Relaxed surfaces of ScAg3Hg4 (Im-3m)

Miller indices refer to the conventional cell with roughly a = 6.9 Å. A slab's termination, or an adsorbate's site, needn't be the most stable one. Unless it was free, the lattice is the bulk crystal's, which may come from another functional.

A (110) slab (6 Ag, 8 Hg and 2 Sc atoms), relaxed in RPBE with the first 8 atoms held:
16
Lattice="6.131 0 0 -2.0437 5.7804 0 0 0 22.4089" pbc="T T F"
Hg 1.022 1.445 9.953
Ag 4.087 1.445 9.953
Ag 0 4.335 9.953
Hg 3.066 4.335 9.953
Ag 0 0 12.456
Hg 3.066 0 12.456
Hg -1.022 2.89 12.456
Sc 2.044 2.89 12.456
Hg 3.066 0 7.276
Hg -1.022 2.89 7.276
Sc 0 0 7.501
Ag 2.044 2.89 7.49
Ag 3.893 1.582 14.813
Ag 0.194 4.198 14.813
Hg 0.921 1.302 15.173
Hg 3.166 4.478 15.173

A (110) slab (6 Ag, 8 Hg and 2 Sc atoms), relaxed in RPBE with the first 8 atoms held:
16
Lattice="6.131 0 0 -2.0437 5.7804 0 0 0 22.4089" pbc="T T F"
Hg 0.921 1.302 5.986
Hg 3.166 4.478 5.986
Ag 3.893 1.582 6.346
Ag 0.194 4.198 6.346
Ag 0 0 8.703
Hg 3.066 0 8.703
Hg -1.022 2.89 8.703
Sc 2.044 2.89 8.703
Hg 0.955 1.35 11.205
Ag 3.994 1.511 11.181
Ag 0.093 4.27 11.181
Hg 3.133 4.43 11.205
Ag 2.044 2.89 13.554
Sc 0 0 13.71
Hg 3.066 0 13.881
Hg -1.022 2.89 13.881

A (110) slab with H added as an adsorbate (6 Ag, 1 H, 8 Hg and 2 Sc atoms), relaxed in RPBE with the first 8 atoms held:
17
Lattice="6.131 0 0 -2.0437 5.7804 0 0 0 22.4089" pbc="T T F"
Hg 0.921 1.302 5.986
Hg 3.166 4.478 5.986
Ag 3.893 1.582 6.346
Ag 0.194 4.198 6.346
Ag 0 0 8.703
Hg 3.066 0 8.703
Hg -1.022 2.89 8.703
Sc 2.044 2.89 8.703
Hg 2.898 4.701 11.131
Hg 0.374 1.874 11.21
Ag 3.391 1.66 11.255
Ag -0.206 4.956 11.438
Ag 1.653 3.456 13.451
Hg 4.714 3.115 13.627
Sc 6.027 0.259 13.741
Hg 3.221 0.432 14.503
H 1.349 0.637 15.01

A (110) slab with H added as an adsorbate (6 Ag, 1 H, 8 Hg and 2 Sc atoms), relaxed in RPBE with the first 8 atoms held:
17
Lattice="6.131 0 0 -2.0437 5.7804 0 0 0 22.4089" pbc="T T F"
Hg 0.921 1.302 5.986
Hg 3.166 4.478 5.986
Ag 3.893 1.582 6.346
Ag 0.194 4.198 6.346
Ag 0 0 8.703
Hg 3.066 0 8.703
Hg -1.022 2.89 8.703
Sc 2.044 2.89 8.703
Hg 1.563 0.97 11.123
Ag 0.403 3.79 11.215
Hg 3.373 4.402 11.238
Ag 4.593 1.612 11.432
Ag 2.476 2.679 13.526
Hg 1.329 5.583 13.619
Sc 0.2 0.388 13.662
Hg -0.853 3.507 14.399
H 0.771 2.09 14.54
